Relaxed point defects in BiTb7O12 (Pcca)

Each is one defect in a periodic cell, named by the atoms that it adds and removes. Nearby atoms may have rearranged, and its site needn't be the most stable one. Unless it was free, the lattice is the bulk crystal's, which may come from another functional.

Bi in place of one O atom (Bi5O47Tb28, charge -1), loosely relaxed in r2SCAN:
80
Lattice="0 0 10.7279 10.7281 0 0 0 10.7299 0" pbc="T T T"
Tb 2.905 2.672 0.02
Tb 5.337 5.292 0.018
O 4.011 6.81 1.025
O 1.439 4.012 1.069
O 6.924 1.564 1.196
O 9.176 8.843 1.186
O 3.878 1.11 1.398
O 9.226 4.319 1.426
O 6.816 6.36 1.405
Bi 0.049 0.816 1.549
O 4.305 3.974 1.535
O 1.01 6.711 1.502
O 6.363 9.269 1.5
O 2.073 9.167 1.693
Tb 2.713 5.43 2.315
Tb 7.912 10.552 2.43
Tb 5.391 2.375 2.671
Tb 5.304 7.689 2.685
Tb 0.077 8.399 2.68
Tb 0.102 3.389 2.801
Tb 2.684 0.033 3.001
Tb 8.036 5.417 3.047
O 1.141 1.679 3.892
O 6.42 4.013 3.853
O 9.708 6.751 3.881
O 4.306 9.349 3.871
O 6.903 1.082 3.992
O 1.566 4.484 4.044
O 3.852 6.467 3.984
O 9.031 9.508 3.974
O 3.983 1.617 4.275
O 6.732 6.884 4.293
O 9.323 3.953 4.379
O 1.387 9.279 4.391
Bi 10.668 0.102 5.254
Bi 5.298 0.043 5.379
Tb 2.356 2.743 5.396
Tb 7.681 2.739 5.368
Tb 5.34 5.388 5.364
Tb 10.725 5.441 5.425
Tb 8.363 8.014 5.378
Tb 2.999 8.076 5.384
O 9.264 1.602 6.44
O 6.738 9.167 6.446
O 3.991 3.895 6.454
O 1.383 6.907 6.453
O 1.493 1.076 6.689
O 6.852 4.355 6.749
O 9.218 6.425 6.79
O 9.674 9.355 6.843
O 3.775 9.623 6.811
O 6.444 1.478 6.924
O 1.065 4.021 6.876
O 4.28 6.757 6.872
Tb 7.996 0.014 7.608
Tb 2.677 5.375 7.726
Tb 10.694 2.424 8.018
Tb 10.704 7.689 8.028
Tb 5.337 8.377 8.031
Tb 5.349 3.067 8.059
Tb 2.623 0.074 8.385
Tb 8.025 5.364 8.385
O 8.993 1.249 9.202
O 4.266 1.441 9.162
O 9.645 4.027 9.217
O 6.349 6.688 9.193
O 1.176 9.281 9.182
O 1.455 6.4 9.309
O 6.906 9.597 9.272
O 1.466 1.721 9.397
O 3.823 4.309 9.363
O 9.282 6.855 9.646
O 6.759 3.833 9.682
O 4.001 9.244 9.651
Bi 9.975 10.082 10.085
Bi 5.365 0.046 10.661
Tb 8.385 2.751 10.718
Tb 10.718 5.416 10.716
Tb 7.578 7.929 10.706
Tb 2.431 8.009 10.721

Bi in place of one O atom (Bi5O47Tb28, charge +2, atomic moments summing to 0.9 μB), loosely relaxed in r2SCAN:
80
Lattice="0 0 10.7279 10.7281 0 0 0 10.7299 0" pbc="T T T"
Tb 2.99 2.663 0.007
Tb 5.361 5.34 0.007
Tb 7.696 8.008 0.012
O 1.443 3.965 1.012
O 3.984 6.85 1.04
O 3.945 1.048 1.338
O 7.079 1.496 1.342
O 9.161 9.302 1.267
O 1.553 9.618 1.331
O 9.244 4.33 1.393
O 6.866 6.389 1.411
O 6.214 9.243 1.428
O 4.317 3.94 1.494
O 1.062 6.766 1.511
Bi 10.387 0.707 2.252
Tb 2.755 5.412 2.291
Tb 7.601 10.404 2.62
Tb 5.41 2.365 2.682
Tb 5.337 7.611 2.694
Tb 10.695 8.315 2.721
Tb 0.113 3.529 2.756
Tb 2.824 10.677 2.947
Tb 8.013 5.361 3.055
O 1.272 1.675 3.426
O 6.439 3.956 3.876
O 9.672 6.687 3.884
O 4.37 9.323 3.853
O 1.564 4.501 4.036
O 3.88 6.403 3.966
O 6.793 1.065 4.12
O 8.971 9.434 4.108
O 3.931 1.556 4.203
O 1.434 9.17 4.223
O 6.737 6.826 4.315
O 9.35 3.909 4.387
Tb 2.365 2.736 5.316
Tb 7.716 2.707 5.394
Tb 5.351 5.329 5.373
Tb 3.019 7.993 5.358
Bi 10.626 10.66 5.41
Bi 5.272 0.057 5.486
Tb 10.72 5.412 5.464
Tb 8.289 7.924 5.458
O 3.972 3.816 6.412
O 1.408 6.869 6.448
O 9.332 1.515 6.454
O 6.73 9.193 6.475
O 1.534 1.1 6.659
O 6.885 4.333 6.774
O 9.247 6.412 6.839
O 3.778 9.495 6.811
O 1.089 3.979 6.874
O 4.322 6.688 6.882
O 9.712 9.357 6.929
O 6.49 1.452 6.997
Tb 8.008 0 7.705
Tb 2.704 5.346 7.719
Tb 10.718 2.408 7.995
Tb 0.051 7.66 8.045
Tb 5.356 3.07 8.056
Tb 5.366 8.312 8.056
Tb 2.731 0.021 8.283
Tb 8.047 5.369 8.413
O 1.313 9.231 9.024
O 4.197 1.47 9.123
O 9.682 4.021 9.21
O 6.427 6.709 9.25
O 9.101 1.216 9.299
O 1.539 6.42 9.34
O 6.985 9.535 9.28
O 3.845 4.298 9.364
O 1.319 1.429 9.566
O 6.759 3.823 9.714
O 9.365 6.927 9.7
O 4.068 9.277 9.696
Bi 10.64 10.537 10.244
Bi 5.443 0.055 10.588
Tb 8.362 2.768 10.722
Tb 0.031 5.414 10.677
Tb 2.402 8.047 10.716

Bi in place of one O atom (Bi5O47Tb28, charge +4, atomic moments summing to 0.8 μB), loosely relaxed in r2SCAN:
80
Lattice="0 0 10.7279 10.7281 0 0 0 10.7299 0" pbc="T T T"
O 3.911 6.782 0.932
O 1.415 3.835 1.021
O 9.345 9.399 1.023
O 6.974 1.6 1.115
O 3.91 1.091 1.337
O 6.859 6.369 1.338
O 9.253 4.2 1.356
O 1.605 9.622 1.37
O 4.347 3.988 1.455
O 1.045 6.748 1.48
O 6.388 9.222 1.62
Bi 8.586 0.406 2.149
Tb 2.674 5.327 2.267
Tb 5.246 7.463 2.492
Tb 5.41 2.411 2.638
Tb 0.084 3.133 2.711
Tb 0.044 8.361 2.656
Tb 2.75 0.014 2.971
Tb 8.096 5.369 2.97
O 1.047 1.392 3.703
O 6.503 4.022 3.826
Tb 6.705 9.634 3.839
O 1.495 4.323 3.913
O 3.851 6.392 3.908
O 9.711 6.759 3.88
O 4.467 9.404 3.882
O 9.06 9.563 3.919
O 3.901 1.675 4.14
O 6.716 1.061 4.156
O 6.786 7.077 4.22
O 1.477 9.172 4.17
O 9.385 3.885 4.28
Tb 2.353 2.77 5.313
Tb 5.39 5.393 5.322
Tb 3.054 8.021 5.322
Bi 0.079 0.026 5.368
Tb 7.76 2.776 5.386
Tb 0.069 5.381 5.362
Tb 8.546 7.9 5.463
Bi 5.031 0.458 5.796
O 6.707 9.401 6.187
O 4.02 3.869 6.35
O 9.406 1.563 6.414
O 1.427 6.91 6.412
O 1.614 1.096 6.684
O 6.911 4.399 6.707
O 1.128 4.013 6.835
O 9.337 6.387 6.801
O 4.361 6.751 6.822
O 3.751 9.554 6.818
O 9.65 9.291 6.911
O 6.599 1.545 7.031
Tb 8.13 0.031 7.699
Tb 2.718 5.406 7.674
Tb 0.05 2.43 7.988
Tb 5.38 3.139 8.022
Tb 5.388 8.385 7.996
Tb 0.043 7.699 8.069
Tb 2.714 0.019 8.378
Tb 8.067 5.432 8.363
O 4.336 1.408 9.099
O 9.686 4.035 9.147
O 6.447 6.795 9.192
O 1.031 9.431 9.247
O 6.964 9.596 9.225
O 9.278 1.125 9.341
O 3.867 4.32 9.294
O 1.524 6.446 9.313
O 1.482 1.596 9.535
O 6.779 3.908 9.604
O 4.007 9.214 9.643
O 9.362 6.911 9.707
Tb 8.364 2.826 10.546
Tb 5.369 5.366 10.633
Bi 5.414 0.006 10.668
Bi 0.211 0.11 10.669
Tb 3.081 2.717 10.685
Tb 0.033 5.367 10.682
Tb 2.355 8.023 10.697
Tb 7.714 8.062 10.707

Bi in place of one O atom (Bi5O47Tb28, charge -2, atomic moments summing to 0.8 μB), loosely relaxed in r2SCAN:
80
Lattice="0 0 10.7279 10.7281 0 0 0 10.7299 0" pbc="T T T"
Tb 2.92 2.673 0.013
Tb 8.384 2.744 0
Tb 5.34 5.296 0.012
O 4.003 6.807 1.005
O 1.435 3.996 1.072
O 6.926 1.612 1.225
O 9.16 8.611 1.334
O 3.882 1.116 1.401
O 9.225 4.326 1.431
O 6.798 6.359 1.401
O 4.308 3.98 1.531
O 1.027 6.697 1.507
O 6.351 9.271 1.489
Bi 0.029 0.808 1.599
O 2.094 9.161 1.704
Tb 2.711 5.43 2.307
Tb 7.934 10.531 2.407
Tb 5.396 2.381 2.669
Tb 5.29 7.69 2.665
Tb 0.102 8.36 2.701
Tb 0.097 3.395 2.809
Tb 2.704 0.029 3.004
Tb 8.045 5.444 3.037
O 6.425 4.028 3.845
O 1.178 1.684 3.874
O 9.718 6.746 3.911
O 4.314 9.342 3.873
O 6.911 1.076 3.978
O 3.85 6.469 3.98
O 9.026 9.528 4.004
O 1.565 4.49 4.052
O 3.995 1.619 4.286
O 6.73 6.893 4.282
O 9.319 3.966 4.376
O 1.402 9.295 4.414
Bi 10.655 0.108 5.236
Tb 7.683 2.74 5.348
Bi 5.311 0.04 5.368
Tb 2.357 2.743 5.398
Tb 5.343 5.394 5.36
Tb 8.368 8.013 5.386
Tb 2.997 8.076 5.395
Tb 10.718 5.441 5.452
O 9.264 1.61 6.421
O 3.997 3.898 6.448
O 6.733 9.156 6.431
O 1.382 6.904 6.457
O 1.488 1.087 6.684
O 6.858 4.36 6.741
O 9.209 6.425 6.792
O 9.658 9.366 6.838
O 3.79 9.627 6.805
O 6.445 1.486 6.906
O 1.065 4.013 6.882
O 4.271 6.748 6.867
Tb 7.989 0.015 7.589
Tb 2.666 5.37 7.73
Tb 10.697 2.408 8.028
Tb 5.327 8.38 8.028
Tb 5.355 3.071 8.052
Tb 10.723 7.742 8.059
Tb 2.605 0.064 8.374
Tb 8.038 5.37 8.388
O 1.319 9.185 9.037
O 8.969 1.293 9.153
O 4.286 1.448 9.16
O 9.652 4.03 9.224
O 6.349 6.686 9.189
O 6.84 9.602 9.203
O 1.452 6.361 9.323
O 1.493 1.751 9.391
O 3.835 4.31 9.354
O 9.275 6.862 9.639
O 6.766 3.832 9.68
O 4.036 9.26 9.685
Bi 9.734 10.131 10.22
Bi 5.388 0.057 10.635
Tb 10.706 5.427 10.723
Tb 7.573 7.947 10.705
Tb 2.412 8.036 10.693

Bi in place of one Tb atom (Bi5O48Tb27, charge +2), loosely relaxed in r2SCAN:
80
Lattice="0 0 10.7279 10.7281 0 0 0 10.7299 0" pbc="T T T"
Tb 8.366 2.708 0.012
O 1.423 3.906 1.009
O 3.984 6.891 1.056
O 9.308 9.156 1.112
O 6.756 1.552 1.168
O 3.811 1.122 1.449
O 9.193 4.337 1.374
O 6.864 6.415 1.396
O 1.57 9.628 1.39
O 9.59 1.373 1.537
O 4.308 3.99 1.516
O 1.071 6.753 1.492
O 6.452 9.299 1.529
Tb 2.682 5.39 2.33
Tb 8.045 10.667 2.344
Tb 5.336 2.372 2.661
Bi 0.014 3.037 2.665
Tb 5.406 7.663 2.666
Tb 0.017 8.347 2.665
Tb 8.048 5.366 3.028
Tb 2.684 10.69 3.014
O 1.199 1.37 3.86
O 6.422 3.946 3.86
O 9.67 6.751 3.858
O 4.444 9.396 3.934
O 6.783 0.937 4.047
O 1.574 4.353 4.017
O 3.865 6.471 3.972
O 9.21 9.63 3.962
O 1.469 9.151 4.24
O 6.759 6.849 4.311
O 4.049 1.42 4.439
O 9.302 3.884 4.361
Tb 8.396 8.009 5.325
Tb 2.344 2.724 5.412
Tb 7.691 2.727 5.359
Tb 0.009 5.376 5.368
Tb 5.36 5.363 5.362
Tb 3.033 7.997 5.377
Bi 0.023 10.711 5.386
Bi 5.359 10.722 5.365
O 6.685 9.306 6.286
O 9.285 1.538 6.446
O 3.974 3.88 6.423
O 1.394 6.896 6.428
O 9.208 6.417 6.741
O 3.937 9.788 6.683
O 1.54 1.13 6.797
O 6.287 1.326 6.79
O 6.868 4.264 6.752
O 1.062 3.988 6.877
O 4.305 6.776 6.87
O 9.544 9.302 6.928
Tb 8.056 0.022 7.707
Tb 2.672 5.379 7.712
Tb 10.71 2.38 8.057
Tb 5.326 3.065 8.059
Tb 10.709 7.684 8.05
Tb 5.388 8.36 8.061
Tb 2.673 0.045 8.392
Tb 8.054 5.35 8.385
O 1.11 9.318 9.136
O 4.27 1.43 9.189
O 9.657 3.986 9.231
O 6.423 6.74 9.202
O 9.142 1.128 9.304
O 3.862 4.318 9.329
O 1.493 6.421 9.328
O 6.919 9.607 9.278
O 1.403 1.55 9.638
O 3.965 9.167 9.554
O 6.739 3.84 9.663
O 9.329 6.87 9.655
Tb 3.022 2.713 10.724
Tb 5.368 5.364 10.725
Tb 10.721 5.382 10.72
Tb 2.345 8.022 10.694
Tb 7.713 8.007 10.722
Bi 5.364 10.727 10.724
Bi 10.722 10.708 10.703
